Relaxed structures: amorphous SiO2/HfO2 with an oxide layer of 75% Gd and 25% Nb

Each slab has the added oxide between SiO2 below and HfO2 above. Learned potentials melted, quenched and relaxed it. DFT then relaxed only its middle, for up to 12 steps.

A slab (Gd6Hf24Nb2O110Si24), relaxed in r2SCAN:
166
Lattice="10.5 0 0 0 10.5 0 0 0 29" pbc="T T F"
O 7.487 4.775 5.043
O 4.785 4.361 5.152
O 6.222 2.207 5.315
O 2.153 3.563 5.512
O 9.976 4.324 5.477
O 9.567 6.902 5.508
Si 6.265 3.812 5.601
O 1.538 8.068 5.729
O 0.274 1.742 5.802
Si 8.825 5.439 5.806
O 9.984 9.557 5.897
O 6.051 10.086 5.875
O 8.296 1.01 5.969
Si 0.625 3.317 6.047
Si 3.409 4.463 6.035
O 2.889 5.972 6.057
O 4.306 8.141 6.132
Si 10.488 8.053 6.246
Si 6.728 1.001 6.299
Si 9.77 0.587 6.39
Si 2.859 7.511 6.497
Si 5.507 8.925 6.878
O 6.395 3.799 7.222
O 8.242 5.737 7.293
O 6.797 7.999 7.316
O 0.604 3.731 7.601
O 3.838 4.085 7.569
O 6.477 1.127 7.927
O 0.049 7.833 7.898
O 9.853 0.628 7.997
Si 7.15 6.618 8.11
O 2.609 7.785 8.081
Si 5.287 4.387 8.231
O 4.895 9.647 8.197
O 5.663 5.964 8.298
Si 1.275 8.262 8.884
Si 5.934 0.067 9.052
Si 0.847 3.488 9.194
O 1.244 9.849 9.235
Si 0.332 0.674 9.266
O 1.367 1.933 9.278
O 7.833 7.029 9.505
O 5.531 3.659 9.647
O 1.816 4.667 9.729
O 7.092 9.606 9.653
O 10.022 3.472 10.177
O 1.146 7.591 10.332
O 5.239 0.711 10.358
O 9.738 0.879 10.457
Si 7.286 8.221 10.461
O 3.985 5.748 10.826
O 7.678 2.761 11.004
Si 9.259 2.324 11.072
Si 6.26 3.555 11.087
O 5.88 7.656 11.056
Si 2.578 4.955 11.151
O 8.403 8.509 11.562
O 6.397 5.072 11.697
Si 5.236 6.299 11.698
Si 5.167 1.03 11.939
O 2.692 3.561 11.88
Si 1.417 7.529 11.919
O 5.255 2.682 12.055
O 1.824 5.995 12.163
O 2.506 8.641 12.423
O 3.688 0.536 12.511
O 9.685 2.099 12.619
O 0.103 7.789 12.806
O 6.252 0.585 13.013
Si 9.104 8.338 12.984
O 4.968 6.549 13.252
Si 2.818 9.912 13.385
O 1.492 0.312 13.746
Gd 2.622 2.484 13.662
O 9.238 9.759 13.796
O 8.242 7.399 13.967
Nb 9.997 1.117 14.314
Gd 6.609 5.959 14.443
O 6.781 3.753 14.745
Hf 6.158 1.671 14.79
O 0.565 2.686 14.778
O 3.465 9.461 14.813
O 8.352 1.617 15.036
O 2.657 4.362 15.005
O 4.198 1.861 15.137
O 6.303 10.223 15.582
Gd 8.285 9.001 15.811
O 6.427 7.562 16.01
O 10.368 0.198 16.129
Nb 1.358 3.97 16.203
Gd 1.394 8.871 16.288
Hf 4.965 8.862 16.29
O 10.136 4.778 16.389
O 10.07 7.691 16.418
Gd 8.142 3.573 16.487
O 3.241 7.646 16.603
O 6.224 2.168 16.804
O 1.595 2.303 17.096
O 8.023 5.537 17.437
Gd 3.778 1.633 17.455
O 1.86 5.128 17.797
O 8.79 1.957 17.93
Hf 10.123 6.297 17.935
O 8.096 9.85 17.929
O 5.078 10.357 17.927
O 1.875 10.338 17.957
Hf 0.117 1.104 18.149
O 5.004 5.362 18.121
O 5.152 7.871 18.165
Hf 6.979 1.1 18.287
Hf 3.349 6.646 18.35
O 1.261 7.695 18.453
Hf 6.745 6.541 18.611
O 8.798 7.371 18.945
O 3.375 3.052 19.054
O 6.094 2.506 19.342
O 0.58 2.4 19.501
Hf 1.605 4.052 19.71
Hf 5.03 4.068 19.723
Hf 1.793 9.275 19.701
Hf 5.037 9.261 19.724
O 0.088 5.371 19.783
O 3.381 8.021 19.849
Hf 8.391 9.107 19.754
O 10.324 10.183 19.79
O 6.689 8.055 20.048
O 6.83 0.059 20.123
O 6.636 5.348 20.147
O 3.362 0.026 20.179
O 3.264 5.364 20.163
O 1.567 4.16 21.796
O 5.069 4.157 21.794
O 8.564 4.159 21.793
O 1.571 9.41 21.8
O 5.064 9.409 21.794
O 8.566 9.408 21.797
O 1.566 1.438 21.992
O 5.064 1.437 21.993
O 8.566 1.435 21.99
O 1.567 6.688 21.991
O 5.067 6.686 21.988
O 8.567 6.687 21.991
Hf 3.315 0.323 22.282
Hf 6.814 0.324 22.279
Hf 10.316 0.325 22.281
Hf 3.316 5.574 22.277
Hf 6.816 5.574 22.277
Hf 10.316 5.575 22.278
Hf 1.566 2.911 23.381
Hf 5.066 2.911 23.381
Hf 8.565 2.912 23.378
Hf 1.568 8.159 23.383
Hf 5.067 8.16 23.379
Hf 8.567 8.16 23.382
O 3.314 1.764 23.807
O 6.816 1.765 23.803
O 10.315 1.766 23.805
O 3.317 4.206 23.753
O 6.816 4.208 23.755
O 10.313 4.207 23.752
O 3.318 7.013 23.803
O 6.817 7.015 23.803
O 10.317 7.015 23.805
O 3.319 9.455 23.758
O 6.814 9.457 23.753
O 10.315 9.456 23.756

A slab (Gd6Hf24Nb2O110Si24), relaxed in r2SCAN:
166
Lattice="10.5 0 0 0 10.5 0 0 0 29" pbc="T T F"
O 8.751 1.072 5.013
O 0.899 1.515 5.13
O 9.747 3.645 5.221
O 7.981 8.925 5.291
O 6.188 0.344 5.491
O 3.649 1.097 5.545
O 9.071 6.394 5.497
Si 9.928 2.061 5.601
Si 7.746 10.481 5.73
O 7.373 4.471 5.869
Si 8.949 4.845 6.002
Si 2.13 1.106 6.128
Si 8.864 7.868 6.172
Si 5.07 1.144 6.343
O 10.311 8.581 6.251
O 5.533 2.681 6.509
O 1.906 10.106 6.705
Si 6.373 3.944 7.02
O 9.815 1.931 7.23
O 8.029 0.079 7.336
O 2.064 2.247 7.262
O 5.334 5.141 7.361
Si 0.784 9.171 7.388
O 9.45 4.824 7.559
O 8.181 7.773 7.657
O 4.922 0.519 7.843
O 1.421 7.861 8.074
Si 9.256 0.728 8.169
O 7.304 3.575 8.314
O 10.433 10.126 8.4
O 3.167 4.187 8.51
Si 4.35 5.271 8.629
Si 2.384 2.801 8.725
O 3.718 6.763 8.709
Si 8.421 4.715 8.818
O 5.877 8.14 8.994
Si 7.427 7.655 9.091
Si 4.641 1.061 9.328
O 7.657 6.059 9.329
Si 2.461 7.565 9.285
O 8.698 1.34 9.523
O 3.119 1.577 9.516
O 5.483 2.374 9.568
O 1.08 3.081 9.636
O 3.251 8.921 9.687
O 5.281 4.874 9.952
O 9.336 4.331 10.051
Si 4.847 8.842 10.056
O 5.204 10.405 10.285
O 7.962 8.552 10.36
O 1.842 6.742 10.537
Si 5.804 3.478 10.675
Si 0.062 3.593 10.769
Si 8.424 1.77 11.056
O 7.302 2.964 11.17
O 5.009 8.129 11.485
O 9.845 2.388 11.606
O 8.082 0.371 11.806
O 0.764 4.644 11.764
Si 8.14 9.239 11.84
Si 1.766 5.907 11.945
O 4.941 3.404 12.013
O 9.584 8.695 12.305
O 3.146 5.305 12.517
O 1.564 9.664 12.838
Si 5.273 8.848 12.926
O 1.041 6.944 13.007
O 6.987 8.828 12.988
Si 0.491 8.546 13.111
Si 4.071 4.087 13.186
O 4.647 10.288 13.19
O 3.166 2.901 13.842
Gd 2.803 0.601 14.031
O 4.648 7.802 14.011
O 4.98 4.634 14.42
O 0 8.43 14.678
O 0.44 0.95 14.95
O 1.109 4.289 15.12
Gd 0.411 6.369 15.542
O 2.521 9.457 15.653
Nb 0.398 2.703 15.782
Nb 4.085 8.19 15.836
O 9.005 3.038 15.871
Gd 7.425 8.574 15.886
Gd 3.547 3.907 16.038
O 5.368 9.501 16.015
Gd 7.031 4.209 16.134
O 2.485 6.672 16.237
O 8.782 6.673 16.222
Hf 0.403 9.746 16.181
O 2.273 2.009 16.303
O 5.439 2.737 16.375
O 5.569 6.85 16.385
O 8.975 10.028 16.454
O 0.425 8.095 17.547
O 0.416 2.879 17.794
O 0.591 0.257 17.996
O 7.28 2.955 17.998
O 0.337 5.63 18.015
O 3.853 8.13 18.007
O 6.991 0.337 18.114
Gd 8.922 1.485 18.058
O 7.268 5.506 18.109
O 3.851 5.551 18.147
O 7.312 8.085 18.075
O 3.829 0.456 18.177
Hf 5.505 1.785 18.218
O 3.701 2.976 18.156
Hf 9.038 6.829 18.288
Hf 2.135 6.874 18.319
Hf 2.151 1.672 18.414
Hf 5.571 6.867 18.434
Hf 0.277 4.237 19.594
O 9.204 8.338 19.633
Hf 0.335 9.512 19.639
Hf 3.862 9.567 19.62
Hf 7.266 9.55 19.614
O 9.124 3.126 19.744
Hf 7.351 4.167 19.662
Hf 3.799 4.261 19.698
O 2.024 8.382 19.691
O 5.561 3.101 19.802
O 5.554 8.366 19.834
O 1.954 3.118 19.868
O 9.063 0.311 20.009
O 9.059 5.644 20.016
O 2.062 5.661 20.033
O 2.059 0.392 20.095
O 5.529 0.366 20.128
O 5.561 5.616 20.097
O 0.312 4.489 21.733
O 3.804 4.481 21.731
O 7.305 4.482 21.729
O 0.304 9.738 21.728
O 3.806 9.733 21.726
O 7.31 9.732 21.727
O 0.307 1.766 21.919
O 3.807 1.759 21.923
O 7.309 1.759 21.922
O 0.309 7.014 21.922
O 3.807 7.008 21.925
O 7.309 7.008 21.923
Hf 2.055 0.648 22.209
Hf 5.557 0.646 22.21
Hf 9.059 0.646 22.212
Hf 2.057 5.896 22.217
Hf 5.557 5.895 22.214
Hf 9.059 5.897 22.213
Hf 0.308 3.232 23.314
Hf 3.806 3.23 23.314
Hf 7.308 3.23 23.312
Hf 0.308 8.484 23.312
Hf 3.808 8.482 23.311
Hf 7.309 8.481 23.312
O 2.055 2.082 23.738
O 5.558 2.082 23.737
O 9.059 2.083 23.74
O 2.058 4.525 23.693
O 5.556 4.523 23.686
O 9.055 4.524 23.684
O 2.058 7.336 23.741
O 5.558 7.333 23.737
O 9.059 7.333 23.74
O 2.056 9.776 23.681
O 5.557 9.774 23.683
O 9.056 9.775 23.687

A slab (Gd6Hf24Nb2O110Si24), relaxed in r2SCAN:
166
Lattice="10.5 0 0 0 10.5 0 0 0 30" pbc="T T F"
O 8.5 3.417 5.157
O 6.526 1.433 5.675
Si 7.221 2.867 6.076
O 3.839 0.305 6.245
O 5.876 3.805 6.289
Si 9.366 3.855 6.546
Si 5.399 0.698 6.641
O 9.153 5.465 6.698
O 0.466 3.497 6.766
O 6.089 9.77 6.909
O 1.533 9.385 7.096
Si 2.679 0.043 7.392
O 8.234 2.994 7.428
O 3.312 3.668 7.389
O 7.688 7.738 7.487
O 1.906 1.447 7.624
Si 4.943 3.433 7.6
Si 1.785 3.06 7.691
O 5.182 1.82 7.832
Si 8.811 6.591 7.819
O 10.291 7.312 8.011
Si 6.584 8.789 8.076
Si 1.046 8.331 8.275
O 2.461 7.602 8.718
O 5.242 8.067 8.699
O 3.459 9.999 8.738
O 5.672 4.279 8.779
O 8.081 5.749 9.017
O 7.314 9.8 9.125
O 1.367 3.552 9.188
Si 3.756 8.474 9.27
O 0.505 9.265 9.489
Si 6.848 4.932 9.715
O 7.587 3.77 10.566
O 3.272 4.601 10.582
Si 1.738 4.056 10.684
Si 7.478 10.271 10.656
O 5.828 5.715 10.764
O 6.96 1.281 10.852
O 3.968 8.508 10.885
Si 10.275 9.011 10.913
O 0.685 5.237 11.066
O 9.769 7.457 11.107
O 9.028 10.026 11.083
Si 4.625 4.82 11.451
O 6.506 9.308 11.495
Si 6.821 2.732 11.55
O 5.291 3.344 11.738
O 1.627 2.907 11.821
Si 10.313 6.206 12.014
Si 5.022 9.051 12.026
O 0.937 9.227 12.032
O 4.419 10.407 12.675
O 4.056 5.612 12.761
O 9.198 5.468 12.909
O 7.45 2.62 13.016
O 0.771 6.864 13.167
O 5.28 7.915 13.161
O 0.466 1.111 13.385
Si 1.504 2.38 13.367
Si 1.295 8.388 13.362
O 2.841 8.035 13.601
Si 4.091 6.958 13.667
O 3.023 1.891 13.834
Si 4.097 0.678 14.066
O 1.048 3.519 14.41
Si 8.917 5.484 14.536
Si 10.348 0.255 14.645
O 0.583 9.192 14.61
O 5.501 1.284 14.706
O 8.784 0.007 14.751
O 7.565 6.317 14.817
Nb 6.911 2.774 14.88
O 8.667 3.931 15.014
O 4.068 6.469 15.192
O 3.417 10.223 15.18
O 5.935 4.248 15.295
Gd 1.829 5.338 15.53
O 10.12 6.069 15.465
O 0.504 1.063 15.934
Gd 6.927 10.206 16.318
O 7.68 1.967 16.394
Nb 6.314 6.113 16.36
O 5.942 7.961 16.416
Gd 9.986 2.902 16.518
O 1.774 7.079 16.747
Gd 3.579 8.304 16.739
Gd 10.39 8.119 16.83
Gd 2.729 0.975 16.927
O 1.301 4.037 17.219
O 8.562 9.449 17.418
O 1.63 9.682 17.424
O 4.743 10.279 17.377
O 4.981 5.361 17.502
O 7.686 5.662 17.603
O 9.808 3.18 18.867
O 6.74 0.661 19.006
O 3.172 3.171 18.996
O 10.15 5.734 19.044
O 10.278 8.437 19.11
O 3.376 8.473 19.067
O 10.159 0.512 19.152
O 3.03 0.564 19.153
O 6.572 3.605 19.189
Hf 1.351 4.622 19.24
O 2.996 5.73 19.174
O 6.575 8.655 19.166
Hf 4.674 4.54 19.287
Hf 8.383 4.635 19.278
Hf 8.385 9.918 19.375
Hf 4.945 9.986 19.372
Hf 1.34 9.885 19.481
O 5.066 6.158 20.482
Hf 10.083 1.986 20.607
Hf 6.65 2.081 20.585
O 8.18 6.176 20.551
Hf 10.125 7.144 20.615
Hf 3.132 7.208 20.604
Hf 3.096 1.992 20.652
Hf 6.59 7.443 20.706
O 4.914 0.956 20.777
O 1.344 0.9 20.937
O 8.354 0.938 20.876
O 1.301 3.418 20.916
O 1.334 6.133 20.857
O 4.781 3.431 21.092
O 8.413 3.47 21.057
O 1.465 8.625 21.069
O 4.863 8.676 21.13
O 8.422 8.668 21.059
O 3.117 2.273 22.731
O 6.613 2.277 22.733
O 10.119 2.281 22.729
O 3.118 7.525 22.722
O 6.618 7.528 22.726
O 10.118 7.53 22.73
O 3.117 4.799 22.918
O 6.619 4.803 22.921
O 10.117 4.808 22.927
O 3.119 10.052 22.924
O 6.62 10.056 22.919
O 10.119 10.057 22.916
Hf 1.365 3.688 23.213
Hf 4.868 3.684 23.212
Hf 8.369 3.691 23.214
Hf 1.368 8.939 23.208
Hf 4.87 8.938 23.208
Hf 8.369 8.94 23.209
Hf 3.119 1.022 24.315
Hf 6.619 1.022 24.314
Hf 10.12 1.024 24.311
Hf 3.119 6.272 24.306
Hf 6.619 6.275 24.309
Hf 10.119 6.277 24.315
O 1.365 2.316 24.687
O 4.864 2.317 24.691
O 8.37 2.316 24.684
O 1.37 5.126 24.738
O 4.868 5.126 24.732
O 8.366 5.127 24.743
O 1.37 7.567 24.681
O 4.867 7.567 24.68
O 8.368 7.569 24.682
O 1.367 10.374 24.737
O 4.871 10.375 24.736
O 8.37 10.374 24.737

A slab (Gd6Hf24Nb2O110Si24), relaxed in r2SCAN:
166
Lattice="10.5 0 0 0 10.5 0 0 0 29" pbc="T T F"
O 1.021 2.878 5.11
O 8.848 3.365 5.09
O 9.662 0.844 5.241
O 8.934 8.699 5.238
O 3.728 3.622 5.276
O 1.872 5.429 5.297
O 8.555 5.945 5.32
O 5.6 1.878 5.578
Si 10.038 2.383 5.63
O 6.349 4.383 5.572
Si 2.183 3.877 5.706
Si 7.954 4.515 5.836
O 3.03 7.819 5.924
Si 5.149 3.364 6.024
Si 9.135 7.288 6.039
Si 8.817 10.15 5.973
O 4.617 9.996 6.093
O 7.244 10.468 6.089
O 0.26 7.228 6.217
Si 1.817 6.752 6.252
Si 5.798 0.552 6.469
Si 4.233 8.568 6.759
O 5.679 7.827 6.954
O 10.024 2.492 7.258
O 2.139 3.711 7.327
O 8.223 7.359 7.398
O 8.171 4.303 7.452
O 9.385 9.998 7.474
O 4.959 3.397 7.652
O 2.187 6.271 7.764
O 5.723 0.973 8.051
Si 6.803 7.678 8.123
Si 9.48 3.697 8.2
O 0.044 4.913 8.303
O 3.749 8.803 8.273
O 1.15 9.013 8.271
Si 1.66 4.864 8.359
Si 5.511 2.371 8.809
Si 10.202 9.527 8.755
O 6.399 6.229 8.987
Si 2.498 9.309 9.104
O 2.67 0.414 9.329
O 6.654 3.395 9.314
O 6.944 8.776 9.29
O 10.03 0.395 9.764
O 9.25 3.449 9.759
O 9.808 8.347 9.778
O 2.124 4.945 9.875
Si 6.185 4.908 9.896
O 4.795 1.79 10.149
O 4.641 4.613 10.321
Si 3.309 1.276 10.528
O 2.472 8.635 10.577
O 2.559 2.673 10.709
Si 3.15 4.2 10.84
Si 7.236 8.658 10.915
O 7.886 1.819 11.015
Si 8.246 3.423 11.026
Si 9.073 0.692 11.056
O 7.165 4.659 11.208
O 8.284 9.837 11.426
O 7.9 7.376 11.572
O 5.787 8.968 11.601
O 3.148 0.385 11.911
Gd 9.983 7.931 11.901
Si 2.501 9.324 12.048
O 9.983 1.158 12.339
O 9.144 3.658 12.38
O 3.054 4.5 12.39
O 0.732 6.14 12.404
O 5.145 6.531 12.67
O 1.086 9.413 12.746
Si 5.21 8.104 12.831
O 3.566 8.532 12.987
Si 9.891 2.512 13.244
O 0.958 2.949 13.484
Nb 1.381 4.957 13.627
Gd 4.983 4.659 13.751
O 4.165 2.524 14.22
Gd 2.382 1.161 14.292
O 5.66 8.549 14.319
O 2.845 5.6 14.577
O 9.209 2.28 14.67
O 9.815 8.148 14.666
O 0.132 5.212 15.035
Gd 3.659 7.525 15.183
O 8.007 10.407 15.159
O 6.523 3.613 15.331
O 5.233 6.054 15.472
O 3.937 0.043 15.623
O 0.995 10.42 15.623
Nb 9.688 9.756 15.711
Hf 4.574 2.268 16.144
Hf 9.856 6.69 16.098
Hf 7.903 2.31 16.187
O 2.467 2.447 16.201
Gd 6.025 9.618 16.171
O 7.995 6.537 16.334
O 1.793 7.48 16.477
O 6.267 1.296 16.729
Hf 6.485 5.247 16.726
O 9.532 8.61 17.24
O 4.889 3.888 17.281
O 4.247 8.284 17.341
O 9.085 1.172 17.407
O 8.198 3.978 17.419
Gd 2.469 9.899 17.528
O 3.843 1.251 17.92
O 0.006 6.035 17.995
O 2.639 4.677 18.144
Hf 2.129 2.682 18.152
Hf 1.962 6.538 18.2
O 5.799 6.091 18.549
O 1.192 0.852 18.611
O 0.28 3.232 18.706
O 6.096 9.712 18.897
O 1.179 8.254 19.008
Hf 9.299 4.488 19.062
Hf 9.851 1.225 19.219
Hf 4.593 4.462 19.194
Hf 4.927 8.117 19.24
Hf 9.755 8.068 19.227
Hf 5.165 1.026 19.376
O 5.836 2.84 19.453
O 8.688 6.37 19.725
O 3.454 6.53 19.698
O 3.64 9.693 19.678
O 9.011 9.869 19.69
O 8.606 2.745 19.8
O 3.292 2.856 19.805
O 4.65 1.079 21.372
O 9.897 1.077 21.353
O 4.648 4.578 21.372
O 9.898 4.572 21.357
O 4.651 8.073 21.371
O 9.898 8.077 21.355
O 7.368 4.574 21.55
O 7.369 8.073 21.547
O 2.122 1.076 21.559
O 7.369 1.073 21.556
O 2.123 4.572 21.562
O 2.124 8.077 21.561
Hf 8.486 2.824 21.834
Hf 8.488 6.323 21.834
Hf 8.486 9.823 21.833
Hf 3.24 2.824 21.858
Hf 3.241 6.325 21.855
Hf 3.238 9.826 21.854
Hf 0.645 1.073 22.942
Hf 0.649 4.571 22.944
Hf 0.649 8.074 22.942
Hf 5.907 8.071 22.949
Hf 5.905 1.072 22.954
Hf 5.905 4.573 22.951
O 4.611 2.828 23.331
O 9.855 2.823 23.309
O 4.609 6.325 23.331
O 9.856 6.324 23.309
O 4.609 9.826 23.326
O 9.853 9.829 23.308
O 1.797 2.821 23.379
O 7.053 2.824 23.367
O 1.796 6.324 23.371
O 7.054 6.323 23.365
O 1.795 9.824 23.375
O 7.053 9.818 23.368

A slab (Gd6Hf24Nb2O110Si24), relaxed in r2SCAN:
166
Lattice="10.5 0 0 0 10.5 0 0 0 30" pbc="T T F"
O 0.058 4.29 5.427
O 0.013 8.662 5.419
O 9.067 2.102 5.535
O 8.322 10.027 5.498
O 1.52 6.485 5.67
O 8.272 7.332 5.693
O 6.614 1.457 5.816
O 2.605 4.09 5.792
O 2.578 8.879 5.759
O 8.034 4.657 5.889
Si 9.26 3.594 6.096
Si 1.286 8.006 6.147
Si 9.034 8.709 6.068
Si 8.101 0.973 6.171
Si 1.323 4.971 6.167
O 4.821 10.1 6.182
O 4.25 2.17 6.276
O 4.728 7.453 6.313
O 4.949 4.838 6.614
Si 3.943 8.838 6.609
Si 5.319 1.043 6.672
Si 3.852 3.66 6.704
Si 8.076 6.075 6.696
Si 5.199 6.271 7.319
O 6.773 6.34 7.58
O 9.481 3.463 7.713
O 9.126 8.83 7.693
O 8.233 0.871 7.794
O 1.112 4.947 7.795
O 9.29 6.03 7.778
O 1.049 8.034 7.76
O 3.565 8.89 8.188
O 5.707 0.946 8.262
O 3.523 3.583 8.264
Si 10.117 4.784 8.417
Si 10.39 8.672 8.695
O 4.507 6.543 8.766
Si 7.152 0.854 9.013
O 1.491 1.993 9.041
O 0.268 10.191 9.026
Si 3.939 7.917 9.408
Si 2.717 3.052 9.548
Si 0.806 0.859 9.945
O 7.426 2.228 9.883
O 9.83 4.348 9.979
O 10.012 7.899 10.055
O 2.558 7.983 10.294
O 2.093 4.328 10.372
O 5.093 8.424 10.445
O 7.273 10.449 10.352
O 3.806 2.395 10.566
O 10.114 1.638 10.703
O 1.912 0.144 10.914
Si 9.719 3.166 11.144
Si 7.442 1.392 11.357
Si 2.171 9.129 11.394
O 0.486 6.156 11.64
Si 10.26 7.586 11.639
Si 1.363 4.825 11.742
Si 4.542 2.475 12.026
O 8.374 2.892 12.026
Si 4.879 8.249 12.04
O 6.007 1.772 12.071
O 0.36 3.642 12.216
O 0.881 8.65 12.211
O 4.537 6.694 12.311
O 3.505 9.171 12.346
O 4.857 4.059 12.434
O 9.022 7.751 12.633
O 8.107 0.532 12.659
O 2.467 5.103 12.886
Si 4.058 5.325 13.029
O 5.901 8.847 13.09
O 3.689 1.771 13.163
Gd 7.935 9.218 13.76
Gd 8.015 2.178 14.242
Gd 3.68 10.433 14.263
O 1.617 0.848 14.441
O 4.359 5.507 14.629
O 2.705 8.255 14.929
O 5.686 1.085 15.185
O 10.056 2.754 15.256
O 8.458 0.376 15.396
Nb 1.129 1.844 15.847
O 7.58 3.838 15.767
Hf 4.212 7.238 15.777
O 5.205 8.998 15.848
O 10.299 5.717 15.949
Gd 0.837 7.594 16.032
Gd 5.405 4.108 16.248
O 2.574 3.017 16.445
O 9.152 8.442 16.516
O 5.88 6.264 16.632
O 3.402 0.252 16.692
Hf 9.377 4.212 16.668
Nb 5.374 0.211 16.826
O 0.612 0.294 16.925
O 2.773 6.646 17.005
Hf 8.945 10.295 17.193
O 5.822 2.171 17.494
O 6.978 9.765 17.725
Gd 7.599 7.141 17.765
O 0.179 3.11 17.878
O 4.237 4.554 18.178
O 1.178 8.479 18.203
O 8.677 5.205 18.278
O 8.398 1.704 18.429
Hf 2.357 3.574 18.407
Hf 2.297 10.293 18.364
O 1.296 5.261 18.815
O 3.742 8.656 18.751
O 4.865 0.372 18.953
O 1.856 1.685 18.963
Hf 2.469 7.048 18.959
O 9.906 10.37 19.091
Hf 6.576 1.703 19.245
O 9.228 7.427 19.369
O 5.965 7.019 19.465
Hf 10.123 1.914 19.585
Hf 4.964 5.159 19.935
Hf 10.013 5.527 19.888
Hf 5.416 9.044 19.912
Hf 10.473 8.776 20.097
O 6.409 3.509 20.17
O 1.82 9.916 20.323
O 6.889 10.463 20.314
O 9.415 3.622 20.41
O 3.245 3.749 20.35
O 1.056 7.104 20.506
O 3.534 6.43 20.613
O 9.141 1.147 21.353
O 1.153 1.718 21.523
O 4.266 9.394 21.521
O 0.925 4.913 21.697
O 9.175 5.988 21.74
O 9.347 8.819 21.796
O 5.758 5.202 21.856
O 6.663 8.576 21.938
Hf 2.551 0.026 22.137
Hf 2.266 3.371 22.102
Hf 7.25 3.684 22.123
Hf 7.692 10.422 22.205
O 6.555 1.762 22.278
Hf 2.158 6.633 22.359
O 1.7 8.602 22.474
O 3.578 1.922 22.629
Hf 7.829 7.106 22.885
Hf 10.249 1.607 23.048
O 3.194 4.828 23.108
O 8.883 3.102 23.169
Hf 10.038 4.915 23.265
Hf 5.037 8.742 23.34
Hf 10.422 8.886 23.506
O 7.76 5.178 23.571
O 3.741 7.156 23.567
O 9.072 0.064 23.713
O 1.07 0.158 23.658
Hf 5.165 1.512 23.711
O 0.846 3.295 23.691
Hf 5.048 5.415 23.671
O 0.621 6.575 23.751
O 6.356 10.323 23.831
O 3.843 10.304 23.87
O 6.126 7.128 24.104
O 5.495 3.463 24.186
O 8.888 7.864 24.278
